Relaxed crystal structures

AgF (Fm-3m), relaxed in HSEsol:
{"group": "Fm-3m", "cell": {"a": 4.896}, "sites": [["Ag", "4a", 0, 0, 0], ["F", "4b", 0.5, 0.5, 0.5]]}
